Relaxed point defects in Al2Zn3GeSe8 (P-4)

Each is one defect in a periodic cell, named by the atoms that it adds and removes. Nearby atoms may have rearranged, and its site needn't be the most stable one. Unless it was free, the lattice is the bulk crystal's, which may come from another functional.

Se in place of one Zn atom (Al8Ge4Se33Zn11, charge +2), relaxed in r2SCAN+rVV10:
56
Lattice="10.8749 0 0 0 10.8749 0 0 0 11.1427" pbc="T T T"
Al 2.728 8.157 0.013
Se 1.475 1.233 1.439
Se 6.865 1.263 1.411
Se 9.297 4.28 1.369
Se 1.436 6.702 1.44
Se 6.884 6.709 1.429
Se 4.014 4.206 1.457
Se 3.98 9.624 1.476
Se 9.403 9.599 1.468
Zn 5.445 2.71 2.786
Se 10.857 2.748 2.753
Zn 0 8.144 2.806
Zn 5.449 8.159 2.83
Se 9.219 1.081 4.096
Se 3.962 1.287 4.106
Se 6.929 4.128 4.107
Se 1.71 4.302 4.137
Se 3.966 6.706 4.149
Se 9.384 6.723 4.11
Se 1.508 9.557 4.107
Se 6.945 9.597 4.162
Ge 2.802 2.712 5.608
Ge 8.093 2.688 5.58
Zn 5.483 5.434 5.606
Zn 0.009 5.464 5.574
Ge 2.706 8.139 5.596
Ge 8.184 8.141 5.602
Zn 0.032 10.827 5.574
Zn 5.41 10.862 5.601
Se 1.253 1.549 6.998
Se 9.595 3.9 6.964
Se 4.121 9.374 7.045
Se 9.603 9.384 7.049
Se 6.684 1.497 7.071
Se 4.186 3.949 7.076
Se 1.26 6.945 7.075
Se 6.72 6.964 7.06
Zn 2.674 0.016 8.285
Zn 2.721 5.445 8.335
Zn 8.175 5.424 8.267
Zn 8.151 10.868 8.324
Se 4.133 1.408 9.711
Se 9.616 1.449 9.69
Se 1.259 3.987 9.704
Se 6.698 4.028 9.66
Se 4.161 6.886 9.698
Se 9.597 6.872 9.668
Se 6.708 9.442 9.693
Se 1.28 9.464 9.734
Al 8.077 2.68 11.063
Al 2.788 2.806 11.107
Al 0.033 5.496 11.09
Al 5.439 5.456 11.121
Al 8.151 8.16 11.119
Al 5.427 10.85 11.139
Al 10.786 10.821 11.118

Se in place of one Zn atom (Al8Ge4Se33Zn11, charge +1, atomic moments summing to 0.7 μB), relaxed in r2SCAN+rVV10:
56
Lattice="10.8749 0 0 0 10.8749 0 0 0 11.1427" pbc="T T T"
Al 5.425 5.463 0.006
Al 2.697 8.137 0.047
Al 5.408 10.83 0
Se 9.205 4.246 1.243
Se 1.511 1.232 1.375
Se 6.837 1.253 1.411
Se 1.386 6.662 1.439
Se 6.861 6.739 1.442
Se 4.004 4.175 1.455
Se 3.956 9.624 1.485
Se 9.408 9.605 1.478
Se 0.235 3.047 2.447
Zn 5.43 2.697 2.826
Zn 10.871 8.139 2.819
Zn 5.453 8.2 2.841
Se 9.292 1.208 4.138
Se 6.932 4.117 4.121
Se 3.979 6.741 4.117
Se 9.391 6.697 4.112
Se 1.484 9.571 4.121
Se 6.973 9.612 4.148
Se 3.962 1.266 4.163
Se 1.74 4.214 4.292
Zn 10.874 0.006 5.572
Ge 8.117 2.678 5.598
Zn 0.012 5.434 5.59
Zn 5.461 5.431 5.58
Ge 2.715 8.144 5.576
Ge 8.175 8.129 5.584
Zn 5.444 10.847 5.617
Ge 2.816 2.669 5.713
Se 9.578 3.919 7.009
Se 6.706 6.959 7.043
Se 4.131 9.354 7.044
Se 9.605 9.365 7.025
Se 1.26 1.501 7.081
Se 6.685 1.494 7.091
Se 4.233 3.957 7.126
Se 1.274 6.95 7.06
Zn 8.155 5.443 8.286
Zn 2.731 5.454 8.328
Zn 2.696 10.848 8.317
Zn 8.142 10.831 8.294
Se 6.64 4.045 9.64
Se 9.59 6.911 9.644
Se 4.177 1.391 9.676
Se 9.583 1.417 9.672
Se 1.272 4 9.692
Se 4.141 6.894 9.729
Se 1.273 9.446 9.75
Se 6.703 9.427 9.701
Al 8.019 2.654 11.017
Al 2.8 2.77 11.071
Al 10.84 5.469 11.065
Al 8.152 8.161 11.132
Al 10.787 10.832 11.122

Se in place of one Al atom (Al7Ge4Se33Zn12, charge +1), relaxed in r2SCAN+rVV10:
56
Lattice="10.8749 0 0 0 10.8749 0 0 0 11.1427" pbc="T T T"
Se 0.005 0.024 0.022
Al 2.779 2.767 0.018
Al 5.429 5.444 0.003
Al 10.873 5.416 0
Al 2.751 8.129 0.016
Al 8.143 8.112 0.012
Se 6.9 1.27 1.399
Se 9.438 4.14 1.435
Se 1.435 6.701 1.422
Se 6.863 6.687 1.449
Se 3.989 9.615 1.444
Se 4.016 4.206 1.484
Se 1.602 1.332 1.59
Se 9.328 9.509 1.61
Zn 5.477 2.721 2.786
Zn 5.416 8.133 2.799
Zn 10.868 2.744 2.856
Zn 0.025 8.086 2.859
Se 3.942 1.307 4.07
Se 9.385 1.278 4.115
Se 6.943 4.146 4.114
Se 1.482 4.181 4.146
Se 3.94 6.711 4.121
Se 9.383 6.677 4.134
Se 1.491 9.561 4.123
Se 6.924 9.559 4.09
Zn 5.428 0.002 5.526
Ge 2.72 2.723 5.56
Ge 8.142 2.704 5.568
Zn 5.449 5.432 5.573
Zn 10.867 5.434 5.633
Ge 2.722 8.142 5.58
Ge 8.148 8.134 5.561
Zn 0.005 10.867 5.57
Se 1.265 1.526 7.026
Se 6.665 1.513 7.017
Se 4.145 3.934 7.019
Se 6.69 6.968 7.04
Se 4.148 9.393 7.016
Se 9.563 9.377 7.008
Se 9.547 3.929 7.056
Se 1.276 6.971 7.089
Zn 2.737 0.049 8.272
Zn 2.719 5.421 8.316
Zn 8.127 5.465 8.31
Zn 8.099 10.857 8.259
Se 9.555 1.544 9.497
Se 1.277 9.387 9.614
Se 4.161 1.42 9.712
Se 1.296 3.986 9.723
Se 6.683 4.028 9.679
Se 4.165 6.869 9.684
Se 9.604 6.857 9.708
Se 6.741 9.435 9.716
Al 8.132 2.749 11.1
Al 5.447 10.86 11.136

Zn in place of one Se atom (Al8Ge4Se31Zn13, charge +2), loosely relaxed in r2SCAN+rVV10:
56
Lattice="10.8749 0 0 0 10.8749 0 0 0 11.1427" pbc="T T T"
Al 10.862 5.35 0.012
Al 5.453 5.452 0.001
Al 2.746 8.142 0.03
Al 8.173 8.143 0.007
Se 6.91 1.205 1.392
Se 9.328 4.189 1.444
Se 1.439 1.217 1.47
Se 4.07 4.015 1.458
Se 6.879 6.686 1.451
Se 3.968 9.602 1.486
Se 9.447 9.575 1.474
Se 1.416 6.599 1.552
Zn 10.546 2.447 2.473
Zn 5.471 8.177 2.751
Zn 5.56 2.554 2.891
Zn 10.844 8.145 2.873
Zn 2.618 4.948 3.278
Se 3.946 1.275 4.094
Se 6.962 4.124 4.125
Se 9.295 6.736 4.11
Se 1.5 9.553 4.115
Se 6.87 9.608 4.142
Se 9.375 1.246 4.155
Se 4.051 6.718 4.233
Ge 2.697 2.995 5.249
Zn 0.068 0.037 5.608
Zn 5.382 0.039 5.615
Ge 8.137 2.693 5.597
Ge 2.665 8.171 5.62
Ge 8.11 8.215 5.597
Zn 5.568 5.364 5.712
Zn 10.503 5.753 5.883
Se 1.327 1.668 6.872
Se 4.169 3.876 6.98
Se 4.114 9.362 7.05
Se 9.606 9.387 7.019
Se 6.714 1.497 7.085
Se 9.601 3.899 7.059
Se 1.31 6.901 7.1
Se 6.738 6.978 7.106
Zn 2.669 0.091 8.209
Zn 2.786 5.331 8.303
Zn 8.162 10.85 8.342
Zn 8.17 5.438 8.363
Se 4.162 1.388 9.691
Se 9.63 1.409 9.69
Se 1.29 3.965 9.722
Se 6.673 4 9.681
Se 4.131 6.826 9.734
Se 9.649 6.842 9.739
Se 1.311 9.435 9.719
Se 6.72 9.396 9.705
Al 2.692 2.626 11.111
Al 8.119 2.675 11.079
Al 5.427 10.818 11.133
Al 10.864 10.818 11.134

Zn in place of one Se atom (Al8Ge4Se31Zn13, charge +4), loosely relaxed in r2SCAN+rVV10:
56
Lattice="10.8749 0 0 0 10.8749 0 0 0 11.1427" pbc="T T T"
Al 5.435 10.825 0.007
Al 10.816 10.827 0.001
Se 6.892 1.22 1.418
Se 4.106 3.98 1.387
Se 6.864 6.673 1.442
Se 1.237 6.83 1.38
Se 1.415 1.205 1.475
Se 9.293 4.197 1.452
Se 3.953 9.627 1.49
Se 9.368 9.608 1.464
Zn 10.479 2.409 2.431
Zn 2.939 5.687 2.513
Zn 5.482 8.197 2.729
Zn 5.561 2.573 2.92
Zn 10.73 8.252 2.946
Se 3.899 1.241 4.119
Se 6.989 4.094 4.105
Se 9.268 6.72 4.097
Se 1.499 9.573 4.115
Se 6.915 9.61 4.091
Se 9.419 1.23 4.198
Se 4.076 6.756 4.27
Ge 8.15 2.664 5.607
Zn 5.639 5.339 5.638
Ge 2.615 8.178 5.643
Ge 8.083 8.19 5.589
Zn 0.038 10.813 5.634
Zn 5.473 10.789 5.63
Zn 10.452 5.752 5.89
Ge 3.074 2.361 5.954
Se 9.548 9.358 7.043
Se 1.275 1.512 7.118
Se 6.681 1.488 7.067
Se 9.605 3.876 7.062
Se 4.165 4.012 7.092
Se 1.238 6.937 7.113
Se 6.698 6.953 7.091
Se 4.119 9.326 7.052
Zn 8.148 5.416 8.345
Zn 2.638 5.426 8.427
Zn 2.717 10.795 8.412
Zn 8.117 10.843 8.356
Se 6.652 3.972 9.633
Se 4.163 1.391 9.704
Se 9.585 1.407 9.694
Se 1.229 3.948 9.727
Se 4.119 6.852 9.729
Se 9.593 6.853 9.694
Se 1.207 9.404 9.694
Se 6.672 9.394 9.696
Al 2.638 2.6 11.095
Al 8.086 2.694 11.081
Al 10.761 5.344 11.098
Al 5.489 5.453 11.083
Al 8.132 8.146 11.135
Al 2.728 8.237 11.109

Zn in place of one Se atom (Al8Ge4Se31Zn13, charge -2), loosely relaxed in r2SCAN+rVV10:
56
Lattice="10.8749 0 0 0 10.8749 0 0 0 11.1427" pbc="T T T"
Al 5.491 5.428 0.049
Al 5.442 10.849 0.03
Al 10.834 10.783 0.019
Al 8.158 8.134 0.083
Se 9.365 4.121 1.323
Se 1.48 6.705 1.269
Se 1.416 1.211 1.375
Se 6.836 1.299 1.442
Se 4.008 4.144 1.432
Se 3.922 9.612 1.423
Se 6.848 6.726 1.55
Se 9.488 9.491 1.569
Zn 0.167 2.869 2.679
Zn 5.391 2.694 2.906
Zn 0.153 8.004 2.892
Zn 5.294 8.17 2.854
Zn 1.467 4.677 3.505
Se 9.538 1.405 4.053
Se 6.95 4.161 4.13
Se 10.175 6.132 4.132
Se 6.604 9.743 4.07
Se 3.703 1.586 4.226
Se 3.801 6.575 4.178
Se 1.553 9.555 4.159
Ge 8.226 8.033 5.136
Zn 5.218 0.179 5.499
Ge 8.207 2.708 5.543
Zn 0.016 0.021 5.595
Ge 2.384 3.211 5.637
Zn 5.463 5.401 5.681
Ge 2.694 8.12 5.668
Zn 0.459 5.128 5.958
Se 6.752 7.001 6.935
Se 9.569 9.322 6.859
Se 6.747 1.495 6.994
Se 4.149 9.41 7.028
Se 1.23 1.522 7.067
Se 4.199 3.913 7.118
Se 9.558 3.869 7.134
Se 1.36 6.957 7.276
Zn 8.099 5.502 8.22
Zn 8.198 10.774 8.172
Zn 2.68 0.036 8.269
Zn 2.909 5.443 8.423
Se 9.558 1.312 9.71
Se 4.181 1.39 9.701
Se 1.326 4.005 9.695
Se 6.697 4.032 9.679
Se 4.31 6.911 9.735
Se 9.548 6.874 9.705
Se 1.255 9.438 9.658
Se 6.773 9.445 9.757
Al 2.761 8.186 11.04
Al 2.721 2.673 11.134
Al 8.108 2.669 11.064
Al 10.827 5.396 11.085

Zn in place of one Se atom (Al8Ge4Se31Zn13, charge -4), loosely relaxed in r2SCAN+rVV10:
56
Lattice="10.8749 0 0 0 10.8749 0 0 0 11.1427" pbc="T T T"
Al 5.437 10.854 0.026
Al 2.673 2.643 0.073
Al 5.488 5.398 0.053
Al 8.07 8.132 0.114
Al 10.827 10.761 0.055
Se 1.435 6.731 1.214
Se 9.391 4.135 1.316
Se 1.362 1.218 1.435
Se 4.005 4.144 1.447
Se 3.924 9.575 1.381
Se 6.833 1.301 1.453
Se 6.782 6.708 1.58
Se 9.418 9.481 1.553
Zn 0.306 3.066 2.77
Zn 5.4 2.719 2.925
Zn 0.126 8.047 2.904
Zn 5.167 8.089 2.92
Zn 1.761 4.869 3.42
Se 1.447 9.782 3.803
Se 9.574 1.564 4.046
Se 6.55 9.696 4.032
Se 6.907 4.21 4.141
Se 10.252 6.112 4.133
Se 3.719 1.586 4.218
Se 3.66 6.583 4.242
Ge 8.219 7.991 5.101
Zn 0.028 0.007 5.431
Zn 5.19 0.129 5.506
Ge 8.184 2.754 5.571
Ge 2.373 3.18 5.662
Zn 5.349 5.424 5.653
Ge 2.377 8.336 5.832
Zn 0.507 5.068 5.971
Se 9.602 9.314 6.781
Se 6.731 6.977 6.915
Se 6.762 1.42 6.959
Se 1.221 1.45 7.036
Se 4.228 3.842 7.123
Se 9.56 3.888 7.147
Se 4.294 9.493 7.135
Se 1.212 6.656 7.545
Zn 8.21 10.718 8.14
Zn 8.104 5.511 8.204
Zn 2.763 0.058 8.252
Zn 2.901 5.31 8.461
Se 1.27 9.472 9.646
Se 9.542 1.27 9.72
Se 1.301 3.904 9.748
Se 6.722 4.013 9.69
Se 4.309 6.848 9.716
Se 9.46 6.901 9.739
Se 6.739 9.441 9.744
Se 4.158 1.433 9.771
Al 10.813 5.399 11.026
Al 2.758 8.165 10.987
Al 8.134 2.658 11.084

Zn in place of one Se atom (Al8Ge4Se31Zn13, charge +3, atomic moments summing to 0.6 μB), loosely relaxed in r2SCAN+rVV10:
56
Lattice="10.8749 0 0 0 10.8749 0 0 0 11.1427" pbc="T T T"
Al 8.14 8.143 -0.001
Al 5.432 10.823 0.017
Se 6.879 1.225 1.432
Se 4.122 3.966 1.388
Se 1.251 6.816 1.395
Se 1.431 1.205 1.474
Se 9.318 4.192 1.46
Se 6.871 6.677 1.452
Se 3.956 9.609 1.494
Se 9.383 9.606 1.465
Zn 10.511 2.412 2.457
Zn 2.931 5.637 2.545
Zn 5.491 8.201 2.753
Zn 5.53 2.531 2.977
Zn 10.732 8.241 2.956
Se 3.898 1.225 4.139
Se 6.964 4.101 4.128
Se 9.266 6.717 4.113
Se 1.486 9.569 4.123
Se 6.893 9.617 4.137
Se 9.402 1.229 4.186
Se 4.082 6.743 4.275
Ge 2.704 2.718 5.597
Ge 8.149 2.672 5.607
Ge 2.627 8.182 5.639
Ge 8.069 8.184 5.609
Zn 5.407 10.872 5.633
Zn 5.572 5.278 5.717
Zn 0.037 10.849 5.655
Zn 10.485 5.749 5.888
Se 4.133 9.319 7.049
Se 9.556 9.344 7.041
Se 1.269 1.488 7.09
Se 6.7 1.495 7.082
Se 4.173 3.872 7.098
Se 9.614 3.881 7.059
Se 1.287 6.903 7.11
Se 6.691 6.931 7.101
Zn 8.158 5.413 8.345
Zn 2.713 10.843 8.32
Zn 2.75 5.369 8.363
Zn 8.144 10.847 8.353
Se 4.168 1.377 9.701
Se 9.591 1.413 9.714
Se 1.261 3.96 9.717
Se 6.669 3.974 9.653
Se 4.13 6.844 9.742
Se 9.603 6.847 9.708
Se 1.243 9.423 9.692
Se 6.691 9.404 9.705
Al 2.651 2.598 11.084
Al 8.09 2.682 11.105
Al 10.788 5.333 11.098
Al 5.493 5.452 11.096
Al 2.74 8.228 11.106
Al 10.837 10.826 11.141

Zn in place of one Se atom (Al8Ge4Se31Zn13, charge -1, atomic moments summing to 0.5 μB), loosely relaxed in r2SCAN+rVV10:
56
Lattice="10.8749 0 0 0 10.8749 0 0 0 11.1427" pbc="T T T"
Al 2.716 2.68 0.019
Al 5.428 5.404 0.027
Al 8.158 8.139 0.012
Al 5.439 10.837 0.015
Al 0.004 10.856 0.003
Se 1.4 1.274 1.449
Se 6.902 1.257 1.395
Se 9.352 4.194 1.367
Se 1.415 6.69 1.411
Se 4.005 4.111 1.492
Se 6.84 6.712 1.454
Se 3.968 9.585 1.457
Se 9.441 9.587 1.456
Zn 0.064 2.928 2.734
Zn 5.485 2.636 2.845
Zn 0.006 8.129 2.826
Zn 5.35 8.093 2.838
Zn 1.525 4.454 3.946
Se 4.047 1.216 4.133
Se 9.5 1.366 4.06
Se 6.955 4.125 4.122
Se 9.384 6.731 4.12
Se 1.521 9.54 4.127
Se 6.842 9.576 4.094
Se 3.862 6.58 4.165
Ge 2.796 2.888 5.42
Zn 0.039 5.497 5.538
Ge 8.143 8.174 5.514
Zn 0.083 0.072 5.567
Ge 8.212 2.701 5.554
Zn 5.474 5.376 5.644
Ge 2.684 8.102 5.622
Zn 5.451 10.859 5.608
Se 9.605 9.406 6.947
Se 6.768 1.494 7.037
Se 1.364 1.568 6.979
Se 9.61 3.973 7
Se 6.725 6.969 7.027
Se 4.14 9.34 7.041
Se 4.268 3.898 7.119
Se 1.263 6.944 7.133
Zn 2.699 0.024 8.268
Zn 2.784 5.394 8.283
Zn 8.151 5.442 8.286
Zn 8.2 10.852 8.295
Se 4.166 1.39 9.723
Se 9.628 1.409 9.678
Se 1.314 3.997 9.712
Se 6.7 4.011 9.69
Se 4.174 6.84 9.727
Se 9.594 6.873 9.684
Se 1.286 9.445 9.699
Se 6.739 9.434 9.706
Al 8.151 2.699 11.079
Al 10.854 5.411 11.109
Al 2.72 8.145 11.127

Zn in place of one Se atom (Al8Ge4Se31Zn13, charge -3, atomic moments summing to 0.7 μB), relaxed in r2SCAN+rVV10:
56
Lattice="10.8749 0 0 0 10.8749 0 0 0 11.1427" pbc="T T T"
Al 2.699 2.66 0.036
Al 5.491 5.41 0.039
Al 10.832 10.769 0.027
Al 5.439 10.857 0.036
Al 8.126 8.14 0.102
Se 1.468 6.731 1.233
Se 9.383 4.118 1.319
Se 1.395 1.196 1.406
Se 6.84 1.303 1.448
Se 4.009 4.147 1.433
Se 3.924 9.592 1.404
Se 6.835 6.704 1.55
Se 9.472 9.486 1.572
Zn 0.237 2.937 2.711
Zn 5.405 2.721 2.914
Zn 0.156 8.021 2.908
Zn 5.244 8.108 2.859
Zn 1.597 4.743 3.493
Se 6.575 9.703 4.045
Se 9.562 1.467 4.051
Se 6.946 4.19 4.128
Se 10.235 6.089 4.1
Se 1.51 9.639 4.055
Se 3.724 1.594 4.22
Se 3.767 6.525 4.157
Ge 8.211 8.014 5.12
Zn 0.014 0.026 5.548
Zn 5.227 0.174 5.5
Ge 8.209 2.734 5.563
Ge 2.382 3.208 5.636
Zn 5.422 5.397 5.658
Ge 2.643 8.18 5.722
Zn 0.463 5.128 5.976
Se 9.571 9.317 6.827
Se 6.733 6.989 6.927
Se 6.747 1.464 6.984
Se 1.229 1.515 7.056
Se 4.206 3.884 7.12
Se 4.248 9.492 7.094
Se 9.578 3.893 7.154
Se 1.296 6.852 7.377
Zn 8.109 5.515 8.209
Zn 8.182 10.742 8.152
Zn 2.728 0.072 8.255
Zn 2.885 5.388 8.43
Se 1.273 9.465 9.641
Se 9.549 1.284 9.706
Se 4.173 1.421 9.743
Se 1.311 3.963 9.724
Se 6.716 4.023 9.676
Se 4.31 6.878 9.714
Se 9.512 6.893 9.725
Se 6.754 9.445 9.759
Al 2.767 8.182 11.003
Al 8.125 2.662 11.066
Al 10.822 5.405 11.067

Zn in place of one Ge atom (Al8Ge3Se32Zn13, charge -2), relaxed in r2SCAN+rVV10:
56
Lattice="10.8749 0 0 0 10.8749 0 0 0 11.1427" pbc="T T T"
Al 5.426 0 0.009
Al 0.009 5.418 0.001
Al 2.732 8.156 0.007
Al 8.166 8.155 -0.001
Se 1.407 1.292 1.424
Se 6.881 1.278 1.407
Se 9.417 4.171 1.427
Se 1.436 6.712 1.426
Se 6.858 6.725 1.425
Se 9.442 9.601 1.45
Se 4.017 4.153 1.451
Se 3.988 9.613 1.458
Zn 0.01 8.138 2.822
Zn 5.43 8.168 2.826
Zn 5.425 2.649 2.86
Zn 0.009 2.772 2.857
Se 3.964 1.24 4.061
Se 9.394 1.278 4.118
Se 6.932 4.135 4.117
Se 1.48 4.17 4.057
Se 3.965 6.717 4.116
Se 9.388 6.719 4.113
Se 1.482 9.574 4.123
Se 6.929 9.575 4.131
Zn 5.388 0.038 5.517
Zn 0.065 5.392 5.505
Zn 0.05 0.045 5.631
Zn 2.717 2.702 5.571
Ge 8.157 2.706 5.569
Zn 5.411 5.381 5.624
Ge 2.717 8.141 5.569
Ge 8.156 8.139 5.562
Se 6.71 1.498 7.039
Se 9.583 3.953 7.01
Se 1.271 6.94 7.035
Se 6.711 6.955 7.033
Se 4.137 9.38 7.014
Se 9.576 9.366 7.007
Se 1.223 1.494 7.094
Se 4.199 3.949 7.063
Zn 2.786 5.418 8.24
Zn 2.647 0.012 8.252
Zn 8.165 0 8.289
Zn 8.141 5.432 8.286
Se 4.143 1.394 9.7
Se 9.6 1.419 9.697
Se 1.311 4.03 9.702
Se 6.725 4.005 9.703
Se 9.594 6.846 9.703
Se 4.161 6.866 9.719
Se 1.286 9.425 9.722
Se 6.73 9.453 9.715
Al 2.727 2.718 11.141
Al 8.165 2.716 11.129
Al 5.429 5.42 11.139
Al 0.007 10.87 11.135

Zn in place of one Ge atom (Al8Ge3Se32Zn13, charge -1, atomic moments summing to 0.7 μB), relaxed in r2SCAN+rVV10:
56
Lattice="10.8749 0 0 0 10.8749 0 0 0 11.1427" pbc="T T T"
Al 2.734 8.155 0.005
Al 5.431 10.865 0.004
Se 1.425 1.286 1.426
Se 6.895 1.265 1.402
Se 9.403 4.183 1.419
Se 1.439 6.703 1.424
Se 6.865 6.713 1.426
Se 4.004 4.16 1.455
Se 3.984 9.616 1.458
Se 9.435 9.61 1.451
Zn 5.433 2.652 2.801
Zn 0.002 2.773 2.783
Zn 0.015 8.149 2.795
Zn 5.423 8.154 2.797
Se 3.998 1.266 4.101
Se 9.419 1.291 4.118
Se 6.913 4.126 4.12
Se 1.443 4.15 4.092
Se 3.952 6.703 4.122
Se 9.395 6.724 4.107
Se 1.492 9.583 4.127
Se 6.92 9.573 4.115
Zn 5.409 0.013 5.546
Zn 0.041 5.418 5.536
Ge 8.154 8.144 5.549
Zn 0.058 0.047 5.628
Zn 2.717 2.703 5.575
Ge 8.155 2.705 5.57
Zn 5.404 5.378 5.624
Ge 2.718 8.142 5.581
Se 6.718 1.495 7.045
Se 9.571 3.957 7.014
Se 1.278 6.938 7.048
Se 6.705 6.956 7.027
Se 4.133 9.38 7.031
Se 9.583 9.366 7.002
Se 1.219 1.512 7.111
Se 4.201 3.932 7.084
Zn 2.654 0.021 8.275
Zn 2.782 5.415 8.269
Zn 8.135 5.441 8.297
Zn 8.167 10.866 8.296
Se 4.157 1.4 9.701
Se 9.607 1.416 9.692
Se 1.299 4.021 9.7
Se 6.713 4.002 9.695
Se 4.171 6.871 9.715
Se 9.598 6.859 9.693
Se 1.282 9.422 9.72
Se 6.728 9.443 9.707
Al 2.73 2.72 11.133
Al 8.163 2.713 11.116
Al 0.005 5.424 11.134
Al 5.429 5.421 11.139
Al 8.166 8.155 11.141
Al 0.008 10.866 11.137

Al in place of one Se atom (Al9Ge4Se31Zn12, charge +1), relaxed in r2SCAN+rVV10:
56
Lattice="10.8749 0 0 0 10.8749 0 0 0 11.1427" pbc="T T T"
Al 5.374 5.454 0.032
Al 5.434 10.855 0.012
Al 10.836 0.06 0.087
Al 2.652 2.665 0.061
Se 6.909 1.258 1.4
Se 9.347 4.265 1.416
Se 6.83 6.694 1.439
Se 1.399 6.704 1.467
Se 3.96 9.613 1.477
Se 9.395 9.611 1.474
Se 1.343 1.385 1.6
Se 3.939 4.084 1.609
Zn 5.418 8.146 2.751
Zn 10.82 8.175 2.837
Zn 5.525 2.575 2.891
Zn 10.811 3.026 2.895
Al 2.183 4.757 3.634
Se 9.295 6.73 4.028
Se 4.088 1.131 4.14
Se 9.464 1.373 4.088
Se 6.94 4.106 4.14
Se 1.503 9.54 4.118
Se 3.904 6.591 4.193
Se 6.868 9.529 4.166
Zn 0.003 5.245 5.141
Ge 2.965 2.872 5.345
Zn 0.083 0.092 5.566
Ge 8.146 2.663 5.602
Ge 2.597 8.098 5.631
Ge 8.199 8.146 5.576
Zn 5.547 5.36 5.709
Zn 5.445 10.776 5.698
Se 1.395 1.682 6.862
Se 9.616 3.974 6.909
Se 1.201 6.651 6.874
Se 9.663 9.403 6.981
Se 6.75 1.442 7.105
Se 4.304 3.861 7.118
Se 6.742 6.988 7.069
Se 4.033 9.286 7.096
Zn 2.655 0.109 8.256
Zn 2.75 5.315 8.269
Zn 8.188 5.44 8.293
Zn 8.229 10.829 8.355
Se 9.632 1.46 9.703
Se 1.286 3.981 9.742
Se 6.684 4.04 9.728
Se 4.086 6.826 9.717
Se 9.62 6.89 9.683
Se 6.711 9.429 9.706
Se 4.129 1.431 9.761
Se 1.26 9.541 9.765
Al 8.148 2.73 11.114
Al 10.848 5.429 11.115
Al 8.157 8.147 11.138
Al 2.707 8.189 11.139

Al in place of one Se atom (Al9Ge4Se31Zn12, charge +3), loosely relaxed in r2SCAN+rVV10:
56
Lattice="10.8749 0 0 0 10.8749 0 0 0 11.1427" pbc="T T T"
Al 10.83 5.321 0.011
Al 8.174 8.146 0.007
Al 2.756 8.169 0.014
Al 10.848 10.819 0.003
Se 6.902 1.196 1.383
Se 1.419 1.219 1.491
Se 4.067 4.015 1.469
Se 9.306 4.182 1.457
Se 6.886 6.684 1.459
Se 3.954 9.615 1.49
Se 9.438 9.57 1.485
Se 1.402 6.577 1.585
Zn 10.51 2.433 2.495
Zn 5.493 8.207 2.713
Zn 5.585 2.53 2.907
Zn 10.805 8.151 2.914
Al 2.655 5.01 3.203
Se 3.935 1.261 4.077
Se 6.961 4.116 4.127
Se 9.26 6.73 4.116
Se 1.49 9.553 4.11
Se 9.339 1.229 4.166
Se 4.051 6.723 4.223
Se 6.852 9.613 4.15
Ge 2.742 2.957 5.272
Zn 0.045 0.036 5.598
Zn 5.372 0.028 5.631
Ge 8.118 2.681 5.616
Ge 2.614 8.178 5.64
Ge 8.092 8.218 5.607
Zn 5.591 5.357 5.714
Zn 10.45 5.752 5.899
Se 1.309 1.693 6.848
Se 4.159 3.892 6.982
Se 9.594 9.39 7.021
Se 6.685 1.493 7.098
Se 9.577 3.893 7.077
Se 1.278 6.889 7.105
Se 6.709 6.986 7.113
Se 4.089 9.354 7.05
Zn 2.654 0.098 8.21
Zn 2.753 5.331 8.318
Zn 8.15 10.85 8.347
Zn 8.151 5.446 8.369
Se 4.152 1.399 9.686
Se 9.619 1.407 9.697
Se 1.274 3.953 9.726
Se 6.646 4.005 9.682
Se 4.113 6.829 9.729
Se 9.652 6.841 9.745
Se 1.295 9.438 9.722
Se 6.714 9.389 9.705
Al 2.655 2.597 11.105
Al 8.104 2.676 11.077
Al 5.465 5.487 11.131
Al 5.42 10.817 11.122

Al in place of one Se atom (Al9Ge4Se31Zn12, charge +5), loosely relaxed in r2SCAN+rVV10:
56
Lattice="10.8749 0 0 0 10.8749 0 0 0 11.1427" pbc="T T T"
Se 4.09 9.52 1.345
Se 6.932 1.268 1.405
Se 9.427 4.173 1.362
Se 3.978 4.274 1.441
Se 1.434 6.673 1.435
Se 6.902 6.698 1.454
Se 9.326 9.653 1.459
Zn 5.59 2.864 2.583
Zn 10.736 8.056 2.618
Zn 5.562 8.051 2.94
Al 3.02 10.578 3.114
Zn 10.495 3.082 3.179
Se 9.243 1.309 4.092
Se 1.501 4.214 4.053
Se 6.909 4.201 4.097
Se 3.904 6.721 4.077
Se 9.356 6.727 4.083
Se 6.97 9.609 4.089
Se 4.092 1.457 4.159
Se 1.281 9.511 4.204
Zn 10.674 0.167 5.646
Ge 2.546 2.813 5.635
Ge 8.056 2.767 5.599
Zn 5.44 5.471 5.566
Zn 10.83 5.489 5.567
Ge 8.147 8.142 5.568
Zn 5.578 10.814 5.643
Ge 2.77 8.054 5.658
Se 4.107 3.945 6.978
Se 9.533 3.982 7.001
Se 6.662 6.998 7.03
Se 4.132 9.411 7.007
Se 9.567 9.39 7.012
Se 1.158 1.577 7.07
Se 6.627 1.574 7.083
Se 1.205 6.994 7.059
Zn 2.657 0.049 8.188
Zn 8.099 0.022 8.233
Zn 2.686 5.478 8.242
Zn 8.115 5.494 8.282
Se 4.152 1.372 9.628
Se 9.621 1.467 9.596
Se 1.247 4.002 9.624
Se 4.167 6.886 9.645
Se 6.685 4.037 9.669
Se 9.595 6.896 9.674
Se 6.692 9.436 9.656
Se 1.338 9.478 9.675
Al 3.151 3.184 10.691
Al 10.441 10.502 10.749
Al 5.551 0.097 11.046
Al 8.147 2.737 11.068
Al 5.487 5.514 11.116
Al 10.866 5.453 11.097
Al 2.626 8.035 11.053
Al 8.102 8.124 11.11
